Relaxed structures: Zr3Cu on amorphous Al2O3

The learned potential PET-MAD made the oxide and the electrode by melting and quenching. DFT then relaxed the atoms toward forces of 0.1 eV/Å.

A periodic stack of oxide and electrode (Al58Cu15O87Zr45), relaxed in r2SCAN:
205
Lattice="10.5 0 0 0 10.5 0 0 0 26.5699" pbc="T T T"
O 7.681 8.535 0.32
Al 10.074 3.455 0.419
Al 6.243 7.4 0.357
O 1.972 5.91 0.5
Al 0.36 6.398 0.765
O 7.041 5.875 0.884
O 4.484 1.86 1.067
O 1.347 3.228 1.064
O 9.281 1.99 1.179
O 4.272 4.65 1.16
Al 5.102 0.217 1.287
O 6.776 3.294 1.283
O 2.464 9.499 1.305
O 6.836 0.291 1.498
Al 10.122 0.418 1.532
O 10.011 4.974 1.516
Al 7.624 1.855 1.791
Al 5.101 3.258 1.938
Al 2.877 5.469 1.887
O 5.792 8.187 1.941
O 0.426 7.636 2.088
Al 7.435 9.091 2.165
O 1.032 1.005 2.323
Al 2.013 8.299 2.484
O 3.237 7.065 2.631
O 9.087 9.938 2.606
Al 7.289 5.918 2.655
Al 2.616 0.28 2.754
Al 1.555 2.767 2.781
O 4.392 10.303 2.848
O 8.156 7.47 2.873
O 2.217 4.582 3.273
Al 9.862 4.621 3.308
Al 4.842 7.394 3.291
O 2.993 1.932 3.412
O 8.115 4.549 3.393
O 5.738 5.912 3.471
Al 9.788 7.649 3.475
O 7.817 1.837 3.571
O 5.561 3.314 3.633
O 0.152 3.132 3.835
O 1.933 9.475 3.823
O 6.958 9.778 4.016
Al 8.406 0.25 4.102
O 10.168 6.067 4.189
Al 5.241 10.001 4.394
Al 7.409 3.346 4.546
Al 5.013 4.634 4.741
O 4.778 8.345 4.754
O 10.339 8.344 4.99
O 9.828 0.458 5.065
Al 2.447 4.956 5.064
Al 3.256 1.916 5.198
O 3.873 6.016 5.192
Al 0.843 9.877 5.237
Al 10.351 2.169 5.414
O 3.551 3.621 5.45
O 4.577 0.733 5.466
O 1.579 1.31 5.491
O 8.78 3.061 5.737
O 6.46 4.392 5.711
Al 10.313 6.663 5.964
O 1.165 5.396 6.171
Al 4.332 7.429 6.346
O 8.767 5.854 6.643
O 1.606 9.694 6.852
Al 7.043 5.376 7.058
O 5.857 6.771 7.19
O 4.61 9.153 7.199
Al 4.665 0.531 7.331
Zr 9.586 3.744 7.674
Zr 1.307 1.137 7.756
Cu 0.336 8.423 7.876
Zr 1.685 5.866 8.261
Zr 2.875 8.808 8.511
Zr 6.263 8.734 8.567
Zr 9.057 6.806 8.657
Zr 6.763 1.962 8.862
Zr 3.685 2.713 9.048
Cu 7.615 4.516 9.413
Zr 5.314 5.957 9.389
Zr 9.189 10.061 9.384
Cu 1.182 3.308 9.524
Cu 4.392 0.29 9.87
Zr 9.222 2.215 10.564
Zr 1.598 0.483 10.747
Zr 0.677 8.024 10.826
Zr 10.306 5.165 10.97
Zr 2.803 5.63 11.061
Zr 6.841 10.351 11.105
Zr 7.808 7.56 11.187
Zr 4.316 8.304 11.252
Zr 5.267 3.241 11.457
Zr 2.151 2.947 12.21
Zr 7.655 4.655 12.153
Cu 5.408 6.157 12.23
Zr 9.615 10.118 12.64
Zr 4.167 0.513 12.666
Cu 2.044 9.188 12.905
Cu 1.614 6.795 13.107
Zr 7.16 1.633 13.287
Zr 9.79 2.85 13.44
Cu 3.675 5.099 13.556
Zr 9.443 6.903 13.731
Zr 6.494 8.864 13.866
Zr 1.585 1.047 14.401
Zr 4.619 2.92 14.646
Zr 3.708 7.636 14.642
Zr 1.328 4.681 14.764
Zr 6.254 5.678 14.755
Cu 7.782 3.392 15.262
Zr 0.904 8.795 15.369
Zr 8.979 0.134 15.542
Cu 8.259 7.976 15.909
Zr 4.378 10.377 15.882
Cu 6.495 1.528 16.132
Cu 10.385 2.668 16.078
Cu 2.484 2.714 16.316
Zr 9.091 5.39 16.535
Cu 1.164 6.568 16.6
Zr 3.732 5.193 16.927
Zr 5.825 7.596 16.892
Cu 7.081 9.948 17.239
Zr 1.151 0.6 17.375
Zr 4.405 1.989 17.84
Zr 8.447 2.336 17.777
Zr 6.447 4.476 17.752
Zr 2.885 8.453 17.821
Zr 9.88 8.323 17.954
Zr 0.914 4.027 18.126
O 2.537 5.149 18.724
Al 8.851 5.378 19.33
O 3.791 8.402 19.685
O 7.103 5.091 19.814
O 8.482 2.208 19.882
Al 5.334 9.264 19.923
Al 2.028 2.068 19.964
O 9.502 8.284 20.145
O 6.938 10.128 20.088
O 0.622 3.362 20.215
Al 2.646 5.736 20.324
O 6.372 7.707 20.251
O 1.76 7.255 20.552
Al 7.838 8.678 20.569
O 0.782 0.883 20.666
Al 7.314 1.202 20.784
Al 5.992 6.048 20.762
O 4.296 5.653 20.917
O 9.85 5.661 20.93
Al 9.888 1.937 20.984
Al 0.106 7.275 21.153
Al 3.193 8.366 21.377
O 5.886 1.819 21.482
O 2.872 1.884 21.649
O 4.688 9.584 21.64
O 8.766 0.655 21.761
O 2.038 4.916 21.849
Al 0.312 4.425 21.889
Al 1.728 0.615 22.129
O 1.991 9.392 22.119
O 7.844 8.605 22.336
Al 4.461 2.207 22.36
O 10.17 2.873 22.475
O 6.449 5.987 22.575
Al 3.553 5.391 22.709
O 3.511 7.247 22.712
O 4.685 3.897 22.891
O 0.234 7.515 22.947
Al 8.536 10.103 23.133
Al 5.305 10.057 23.233
Al 6.895 7.524 23.391
O 7.606 3.323 23.501
Al 6.262 4.446 23.515
O 10.114 4.985 23.632
Al 1.064 9.007 23.625
O 6.933 0.153 23.659
O 0.947 0.381 23.665
O 4.427 1.056 23.793
O 5.457 8.418 23.996
Al 9.441 3.349 24.121
Al 9.778 6.586 24.2
Al 7.317 1.746 24.323
O 9.661 9.344 24.277
O 9.026 1.446 24.51
O 3.42 5.679 24.476
Al 3.874 7.472 24.503
O 8.122 7.134 24.556
O 2.438 8.687 24.879
Al 0.095 0.839 25.157
O 5.949 4.75 25.247
O 0.379 2.791 25.378
Al 4.617 1.671 25.611
O 6.288 2.09 25.606
O 3.551 3.176 25.557
O 8.768 4.002 25.861
Al 4.237 5.008 25.879
O 10.224 7.182 25.891
Al 9.12 8.649 25.862
O 1.882 0.878 25.974
Al 2.006 2.628 26.123
O 4.748 6.986 26.092
Al 2.752 9.865 26.189
O 4.459 10.358 26.216
Al 7.162 4.355 26.475
O 10.076 10.14 26.532

A periodic stack of oxide and electrode (Al58Cu15O87Zr45), relaxed in r2SCAN:
205
Lattice="10.5 0 0 0 10.5 0 0 0 26.8428" pbc="T T T"
Al 2.783 6.218 0.21
O 6.093 3.638 0.43
O 8.962 5.048 0.421
Al 0.324 0.877 0.532
O 6.224 6.124 0.526
O 3.412 4.449 0.574
O 3.923 1.627 0.741
Al 5.682 1.95 0.688
O 1.662 10.164 0.802
Al 3.497 10.383 0.877
Al 2.732 2.907 1
O 1.105 6.237 1.048
Al 1.037 8.185 1.032
Al 7.282 4.828 1.073
Al 5.69 7.79 1.195
O 9.752 8.371 1.222
O 3.998 6.968 1.44
Al 10.088 5.656 1.675
O 4.874 9.647 1.71
O 10.207 1.678 1.952
O 6.161 1.552 2.314
O 8.05 10.099 2.445
O 6.695 8.017 2.64
O 1.979 8.178 2.574
O 2.282 2.74 2.709
O 7.523 4.348 2.731
O 9.069 6.587 2.819
Al 6.275 10.237 2.752
O 0.074 4.448 2.876
Al 8.689 8.428 2.99
Al 3.252 6.923 3.074
Al 9.239 0.736 3.193
Al 0.552 2.738 3.237
Al 6.675 2.929 3.457
O 2.667 5.34 3.725
O 10.147 9.55 3.667
O 8.051 1.878 3.941
O 4.947 3.361 3.98
Al 8.211 5.524 3.982
Al 1.201 8.814 3.976
Al 3.112 3.574 4.121
O 0.009 1.483 4.327
O 4.208 7.746 4.284
Al 0.801 5.335 4.36
Al 6.284 7.903 4.464
O 6.027 9.8 4.453
O 6.619 6.105 4.577
O 1.076 7.154 4.765
O 8.145 8.232 4.763
O 1.26 3.679 4.985
O 1.938 10.036 5.027
O 9.565 5.342 5.189
O 7.066 3.666 5.323
Al 0.142 0.191 5.544
O 3.456 2.39 5.636
Al 8.034 1.989 5.724
Al 5.254 2.875 5.742
Al 3.992 8.4 5.914
O 8.841 0.322 5.968
O 6.295 1.48 6.114
Al 6.459 5.206 6.082
Al 2.769 0.776 6.233
Al 6.037 10.21 6.215
O 5.672 7.979 6.297
Al 8.655 9.036 6.28
O 0.02 9.043 6.428
O 4.198 10.144 6.393
Al 1.121 7.652 6.451
Al 0.514 3.082 6.59
O 1.02 1.273 6.656
O 9.221 2.784 6.774
O 5.082 4.343 6.822
Al 9.347 5.482 7.011
O 2.775 7.757 6.995
O 7.64 6.095 7.05
O 0.145 6.671 7.491
Zr 3.199 3.364 7.917
Zr 6.686 7.959 8.199
Zr 4.341 0.513 8.646
Zr 8.084 10.45 8.788
Zr 1.361 1.249 8.879
Zr 9.256 3.176 8.943
Zr 1.015 5.175 8.946
Zr 10.477 8.445 9.038
Cu 7.771 5.594 9.076
Zr 3.348 7.581 9.21
Zr 5.234 4.603 9.304
Cu 6.15 2.149 9.809
Cu 9.653 5.893 10.466
Cu 5.983 6.806 10.536
Zr 3.317 2.55 10.827
Cu 2.983 5.263 10.774
Zr 5.727 9.714 10.81
Zr 8.35 8.208 11.091
Zr 2.775 9.872 11.065
Zr 10.407 10.485 11.275
Zr 8.106 1.55 11.379
Zr 7.566 4.504 11.4
Zr 1.087 7.198 11.709
Zr 0.244 3.688 11.831
Cu 5.085 4.934 12.051
Zr 4.072 7.42 12.335
Zr 5.492 2.23 12.775
Cu 9.256 5.999 12.9
Zr 2.007 1.487 13.354
Zr 6.847 7.075 13.435
Cu 1.724 9.321 13.477
Zr 7.07 10.134 13.456
Zr 3.021 4.491 13.662
Zr 8.516 3.391 13.979
Cu 0.578 5.33 14.183
Zr 9.83 8.451 14.232
Zr 9.711 0.744 14.382
Zr 4.236 9.673 14.449
Zr 5.885 4.618 14.824
Cu 4.765 7.085 15.333
Zr 1.903 7.294 15.4
Zr 3.986 2.167 15.53
Zr 0.739 3.027 15.579
Zr 8.921 5.953 15.72
Zr 7.043 1.654 15.894
Zr 7.439 8.9 15.978
Zr 1.742 10.467 16.231
Cu 9.507 0.316 17.005
Cu 4.94 0.257 17.149
Cu 7.107 4.188 17.13
Zr 3.971 5.104 17.065
Zr 10.162 8.191 17.396
Zr 3.739 8.474 17.588
Cu 2.59 2.757 17.704
Zr 1.038 5.131 17.799
Zr 6.498 6.801 17.809
Zr 9.335 2.815 18.077
Cu 8.874 5.428 18.294
Zr 5.496 2.608 18.454
Zr 7.258 10.222 18.524
Al 10.08 0.225 19.312
O 3.243 8.495 19.611
O 10.341 1.966 19.88
O 1.27 5.327 19.917
O 6.41 7.108 19.983
O 0.337 9.194 20.043
O 8.564 10.005 20.141
Al 4.695 7.606 20.245
Al 10.01 5.429 20.323
O 5.741 2.99 20.512
Al 1.911 8.82 20.697
O 4.156 5.868 20.765
O 9.286 6.914 21.042
Al 5.348 4.611 21.152
Al 2.458 5.441 21.224
Al 9.331 8.758 21.179
Al 7.507 6.797 21.298
Al 0.343 2.795 21.389
O 1.91 7.264 21.52
O 4.941 8.871 21.602
O 2.054 3.282 21.651
O 6.869 0.639 21.887
O 10.198 4.464 21.927
O 2.19 10.062 21.982
Al 5.756 2.072 22.075
O 6.725 5.399 22.087
O 7.681 8.34 22.143
O 10.026 1.537 22.443
Al 6.445 9.502 22.439
O 4.255 1.169 22.577
O 4.617 3.737 22.584
O 10.124 9.321 22.654
Al 3.887 9.826 22.75
Al 8.269 1.348 22.819
Al 3.102 2.518 22.89
O 7.204 2.809 23.008
Al 0.789 0.192 23.074
O 2.781 5.558 23.06
Al 2.128 7.158 23.237
Al 10.25 5.245 23.526
Al 7.051 4.469 23.612
O 1.706 1.578 23.787
O 0.452 6.874 23.813
O 3.112 8.482 23.832
O 5.496 9.699 23.921
Al 4.023 4.811 24.112
O 8.205 0.363 24.22
Al 10.15 8.482 24.22
O 8.611 5.051 24.258
O 3.155 3.341 24.579
O 0.936 9.704 24.693
O 5.74 4.696 24.77
O 0.383 4.17 24.869
Al 1.555 2.824 25.041
O 9.009 8.097 25.377
Al 2.481 9.109 25.355
O 3.798 5.945 25.571
Al 9.284 4.231 25.72
Al 5.702 9.865 25.652
Al 8.141 1.114 25.751
O 8.649 2.706 25.924
O 3.925 9.868 26.062
O 6.399 0.926 26.267
O 2.061 7.837 26.444
Al 5.08 4.987 26.495
O 9.304 0.146 26.706
O 1.376 2.281 26.732
O 6.699 8.795 26.744
Al 8.605 8.934 26.799

A periodic stack of oxide and electrode (Al58Cu15O87Zr45), relaxed in r2SCAN:
205
Lattice="10.5 0 0 0 10.5 0 0 0 27.0474" pbc="T T T"
O 3.995 5.122 0.02
O 6.061 10.067 0.132
O 10.263 7.089 0.164
O 6.867 3.989 0.288
Al 5.907 8.351 0.252
Al 5.18 3.897 0.489
O 0.416 1.419 0.572
O 7.578 7.801 0.749
Al 0.633 3.186 0.805
Al 5.801 1.065 0.871
Al 2.478 5.105 0.972
O 4.4 8.08 1.092
O 0.559 9.293 1.206
O 7.451 1.613 1.513
Al 7.953 3.38 1.472
O 2.253 3.421 1.632
O 9.71 3.695 1.751
Al 0.365 7.554 1.902
Al 0.836 0.355 1.971
O 1.78 6.379 1.979
O 4.79 1.17 2.349
O 4.857 3.838 2.301
O 2.371 0.819 2.635
Al 3.475 2.526 2.582
O 6.131 6.607 2.573
O 9.35 6.621 2.591
Al 7.738 7.471 2.569
Al 8.155 0.479 2.681
Al 4.559 7.457 2.678
O 7.654 4.342 2.942
O 7.607 9.303 2.947
O 9.914 0.587 2.967
Al 5.996 4.928 3.193
Al 3.812 10.484 3.215
Al 9.441 4.917 3.324
O 3.768 6.194 3.636
O 0.917 7.89 3.749
O 4.303 8.872 3.728
O 0.748 4.878 3.882
Al 1.905 6.337 3.877
O 7.898 1.112 4.3
O 2.924 2.912 4.306
O 7.691 7.377 4.543
Al 9.816 0.808 4.77
Al 1.271 3.47 4.812
Al 7.634 9.114 4.764
O 4.06 0.494 4.873
O 5.94 5.265 4.941
O 10.287 2.515 5.03
Al 0.36 8.817 5.149
O 1.013 0 5.194
O 8.877 4.833 5.199
O 9.253 9.585 5.211
Al 4.335 6.089 5.446
Al 7.495 5.926 5.539
Al 3.85 2.064 5.588
O 2.477 6.345 5.64
Al 4.58 9.334 5.555
Al 6.856 1.258 5.72
O 6.348 9.972 5.671
O 5.528 2.45 5.964
O 4.988 7.639 6.117
Al 9.326 3.453 6.374
O 1.399 3.862 6.497
O 8.178 2.028 6.607
O 4.072 4.682 6.644
O 0.558 7.964 6.668
Al 1.764 0.264 6.794
O 3.227 9.559 6.801
O 2.909 1.707 7.028
Al 2.347 5.24 7.047
O 7.619 6.521 7.195
Al 5.521 3.774 7.325
Zr 9.565 7.111 7.808
Zr 2.302 8.037 8.023
Zr 5.992 7.828 8.118
Zr 1.455 2.751 8.466
Zr 7.952 2.325 8.681
Zr 3.781 0.494 8.825
Zr 0.027 0.002 9.08
Zr 7.237 5.226 9.103
Cu 8.434 9.07 9.061
Cu 1.498 5.653 9.173
Zr 4.243 5.631 9.387
Cu 5.346 2.935 9.675
Zr 9.887 4.442 9.996
Zr 6.676 0.065 10.246
Cu 1.982 9.228 10.277
Cu 9.81 1.94 10.749
Zr 10.321 7.611 10.658
Zr 4.401 8.635 10.903
Cu 2.43 6.877 11.034
Zr 7.239 7.662 10.991
Zr 1.787 1.203 11.17
Zr 2.447 4.046 11.539
Cu 9.047 10.132 11.454
Zr 4.506 1.39 11.71
Zr 7.437 2.777 11.718
Zr 5.545 5.139 12.147
Cu 10.194 3.645 12.635
Zr 8.249 5.611 12.87
Zr 1.744 9.066 12.962
Zr 0.71 6.264 13.13
Zr 6.785 0.375 13.503
Zr 10.055 1.111 13.519
Zr 3.491 6.271 13.556
Zr 6.016 8.052 13.583
Zr 9.133 8.521 13.742
Zr 2.747 1.008 14.187
Zr 4.861 3.074 14.46
Zr 1.483 3.868 14.746
Zr 7.932 3.173 14.931
Zr 6.126 5.765 15.373
Zr 4.056 9.117 15.61
Cu 8.724 0.455 15.666
Zr 9.443 5.963 15.717
Zr 0.679 9.642 15.866
Cu 0.359 1.937 16.136
Zr 1.889 6.761 16.093
Zr 6.189 0.933 16.418
Cu 3.471 4.626 16.548
Zr 7.28 8.394 16.489
Zr 3.064 1.682 16.94
Zr 5.823 3.523 17.375
Zr 8.896 2.439 17.845
Zr 0.895 4.48 17.85
Zr 4.564 6.97 17.847
Cu 2.428 9.148 17.769
Cu 9.013 9.996 17.835
Zr 7.63 5.753 18.024
Cu 0.735 0.486 18.124
Cu 4.854 9.852 18.089
Zr 10.232 7.529 18.303
O 3.8 7.321 19.869
O 8.745 2.444 19.956
Al 7.292 3.49 20.014
O 1.599 4.699 19.961
Al 2.293 6.351 20.118
O 0.904 7.491 20.146
O 5.291 9.924 20.103
O 0.744 1.906 20.742
O 5.982 2.397 20.803
Al 4.149 8.819 20.8
Al 8.754 6.287 20.908
O 2.592 9.798 20.857
Al 6.201 0.587 21.018
O 3.108 2.398 20.97
Al 1.024 8.975 21.023
O 10.173 10.07 21.033
Al 9.529 1.359 21.145
Al 1.578 3.417 21.126
O 7.623 4.837 21.249
O 7.899 0.376 21.339
Al 2.142 0.934 21.335
O 8.13 7.805 21.502
Al 4.561 3.098 21.586
O 4.813 4.848 21.758
Al 8.682 9.367 21.822
O 2.482 6.275 21.99
O 9.882 5.961 22.377
O 4.486 8.21 22.448
Al 6.451 4.774 22.541
O 5.493 0.36 22.624
Al 4.204 6.369 22.713
O 0.948 8.454 22.72
O 9.668 2.099 22.824
Al 0.969 6.702 22.826
O 1.603 3.552 22.936
O 1.584 0.631 22.998
O 4.347 2.82 23.345
O 6.787 3.228 23.325
O 6.078 6.235 23.403
O 9.187 9.664 23.507
Al 0.469 9.861 23.82
Al 5.731 1.684 23.856
Al 0.833 2.064 23.851
Al 8.38 2.663 23.914
Al 4.931 9.509 23.858
Al 3.032 3.779 24.05
Al 9.435 5.647 24.117
O 3.63 5.495 24.313
O 6.654 9.018 24.396
O 0.603 6.169 24.501
O 7.434 1.273 24.615
O 9.109 4.058 24.633
Al 6.764 7.26 24.61
O 4.636 0.6 24.834
Al 8.048 10.13 24.79
O 0.074 0.915 24.982
O 8.452 6.914 25.048
O 3.907 8.433 24.954
O 2.368 2.55 25.156
O 0.963 9.079 25.353
Al 4.033 6.538 25.797
Al 3.469 1.328 25.924
O 5.746 7.029 26.03
Al 2.589 8.873 26.026
Al 0.909 6.284 26.193
O 9.007 9.621 26.228
O 2.442 7.086 26.455
Al 0.268 10.408 26.462
Al 8.851 7.875 26.592
O 2.586 0.016 26.661
O 1.115 4.67 26.896
O 4.697 2.234 26.994

A periodic stack of oxide and electrode (Al58Cu15O87Zr45), relaxed in r2SCAN:
205
Lattice="10.5 0 0 0 10.5 0 0 0 27.5657" pbc="T T T"
O 2.11 1.456 0.021
Al 1.761 8.251 0.041
O 4.849 2.794 0.167
O 8.331 9.799 0.153
Al 3.975 1.28 0.27
O 5.87 7.559 0.365
Al 2.277 5.616 0.527
O 5.33 10.49 0.608
Al 9.481 5.538 0.746
Al 4.659 8.851 0.753
Al 6.386 3.224 0.876
O 8.89 3.824 0.998
Al 10.092 9.771 0.986
Al 7.059 0.098 1.082
O 7.406 1.819 1.131
O 1.485 9.612 1.229
O 10.208 1.025 1.275
O 0.614 5.323 1.278
O 8.376 6.723 1.395
O 2.533 7.193 1.383
Al 6.632 6.407 1.509
Al 1.574 0.847 1.676
O 5.868 4.802 1.716
O 2.823 4.508 1.975
O 3.323 1.381 2.142
Al 9.168 2.296 2.053
O 4.277 8.954 2.514
O 9.754 8.965 2.524
O 7.076 9.615 2.588
Al 1.205 4.382 2.698
Al 4.352 4.86 2.711
O 0.302 2.895 2.918
Al 8.239 8.021 2.872
Al 3.049 7.729 2.954
O 6.586 7.138 3.063
O 1.123 0.379 3.48
O 8.333 2.004 3.543
O 4.14 6.426 3.553
Al 5.57 9.729 3.559
Al 3.908 1.999 3.699
Al 0.418 9.301 3.846
O 4.694 3.658 3.944
O 5.416 0.984 4.039
O 1.827 8.139 4.169
Al 0.805 1.865 4.333
O 1.32 5.052 4.292
O 8.872 7.276 4.266
Al 5.598 7.021 4.491
O 2.439 2.55 4.622
Al 7.117 1.628 4.669
O 5.558 8.706 4.992
O 8.974 4.643 5.403
O 10.075 9.392 5.416
Al 0.043 5.193 5.532
Al 5.335 4.084 5.62
O 7.668 0.34 5.743
O 6.728 3.034 5.736
Al 2.492 4.175 5.691
O 5.886 5.797 5.712
Al 1.943 7.336 5.825
Al 9.325 7.807 5.798
O 10.488 1.52 5.851
O 2.904 5.878 6.181
O 0.268 6.83 6.167
Al 9.359 0.188 6.493
O 3.965 3.477 6.538
Al 8.031 3.921 6.606
O 0.938 4.011 6.556
O 7.969 7.878 6.915
O 2.764 8.284 7.018
Zr 6.353 9.666 7.018
Al 0.18 2.599 7.264
Al 6.667 6.647 7.362
O 8.963 2.812 7.592
O 7.358 5.064 7.755
Zr 3.626 1.918 8.074
Zr 3.546 6.633 8.232
Al 3.376 9.563 8.204
O 1.441 2.201 8.439
Zr 8.693 9.069 9.022
Cu 5.628 7.906 9.083
Cu 1.095 8.407 9.088
Zr 8.241 1.708 9.291
Zr 0.707 0.562 9.797
Zr 5.778 0.036 9.866
Zr 7.127 4.832 9.88
Zr 1.738 3.67 10.076
Cu 1.884 6.36 10.178
Zr 4.695 3.178 10.436
Zr 9.823 5.729 10.616
Zr 3.308 8.505 10.938
Zr 4.636 6.012 11.34
Zr 7.278 7.593 11.349
Zr 3.393 0.795 11.449
Zr 0.098 8.374 11.578
Zr 8.623 0.028 11.724
Zr 9.769 2.987 11.913
Zr 6.461 2 12.372
Cu 1.985 2.702 12.47
Zr 1.741 5.774 12.838
Zr 5.547 9.516 12.833
Zr 7.368 4.931 12.923
Cu 9.497 6.571 13.176
Zr 0.599 0.325 13.306
Zr 4.252 3.854 13.462
Cu 3.515 1.212 14.063
Zr 2.885 8.939 14.056
Zr 5.345 6.871 14.35
Zr 8.127 8.852 14.38
Zr 8.642 2.079 14.604
Zr 1.376 2.494 15.104
Zr 10.242 4.825 15.151
Cu 8.047 6.34 15.171
Zr 0.516 7.706 15.343
Zr 5.706 0.572 15.432
Zr 6.434 3.905 15.563
Zr 2.802 5.646 15.666
Cu 4.051 2.773 16.056
Zr 9.952 0.074 16.2
Zr 2.68 0.269 16.716
Cu 6.537 7.105 16.89
Zr 4.12 8.263 16.979
Cu 7.105 9.445 17.036
Cu 8.998 7.835 17.14
Cu 9.916 3.142 17.326
Cu 2.083 3.496 17.4
Zr 7.585 1.779 17.588
Zr 8.288 5.239 17.668
Zr 4.815 5.183 17.839
Cu 5.238 0.13 18.114
Zr 0.942 5.673 18.202
Zr 1.058 8.79 18.227
Cu 8.98 9.929 18.559
Zr 0.789 1.361 18.655
Zr 4.057 2.44 18.739
O 9.213 5.602 19.507
Al 9.215 7.422 19.527
O 4.803 4.225 19.751
Zr 3.078 10.233 19.904
Al 9.976 3.986 19.976
O 0.513 7.536 19.965
O 1.086 4.852 20.262
O 0.284 2.336 20.661
O 8.397 7.92 21.033
Al 2.099 2.321 21.058
Al 5.208 4.856 21.307
O 6.707 5.795 21.297
O 8.538 0.564 21.492
O 8.82 3.668 21.452
Al 1.151 8.083 21.504
Al 2.092 5.201 21.625
O 2.854 8.555 21.618
O 2.169 0.663 21.737
Al 9.411 1.991 21.724
O 3.793 5.814 21.861
Al 8.811 9.437 21.869
Al 7.619 4.628 22.294
Al 7.222 7.253 22.256
O 2.157 3.607 22.398
O 0.018 9.134 22.449
O 6.062 3.705 22.525
O 1.342 6.57 22.507
Al 3.809 7.485 22.685
O 5.553 7.762 22.733
O 7.65 8.944 23.137
Al 3.052 0.423 23.172
O 3.895 1.961 23.321
O 8.047 5.989 23.433
O 9.803 2.014 23.451
O 4.39 9.923 23.625
Al 6.016 9.232 23.684
Al 5.563 2.474 23.768
Al 3.026 3.471 24.037
O 6.901 1.419 24.229
Al 0.271 9.306 24.195
Al 1.163 6.212 24.263
O 10.387 4.943 24.359
O 2.618 5.195 24.481
O 3.305 7.707 24.475
O 1.776 10.325 24.547
Al 8.596 1.27 24.595
Al 0.033 3.201 24.574
O 10.466 7.544 24.642
O 4.66 3.51 24.923
Al 9.091 6.263 24.919
O 1.673 2.622 24.981
O 9.372 10.153 25.013
O 5.726 8.893 25.427
Al 3.949 9.366 25.368
O 9.243 2.576 25.741
O 5.283 6.056 25.683
Al 3.435 6.282 25.675
O 8.013 7.525 25.801
Al 2.131 1.139 25.865
O 3.809 0.606 26.017
Al 6.277 7.394 26.151
Al 8.952 8.939 26.308
Al 5.041 4.266 26.44
O 9.197 5.361 26.552
O 1.821 6.689 26.585
Al 8.512 3.742 26.793
O 6.801 4.019 26.872
O 3.451 8.724 27.015
O 3.581 5.054 27.066
O 0 8.67 27.137
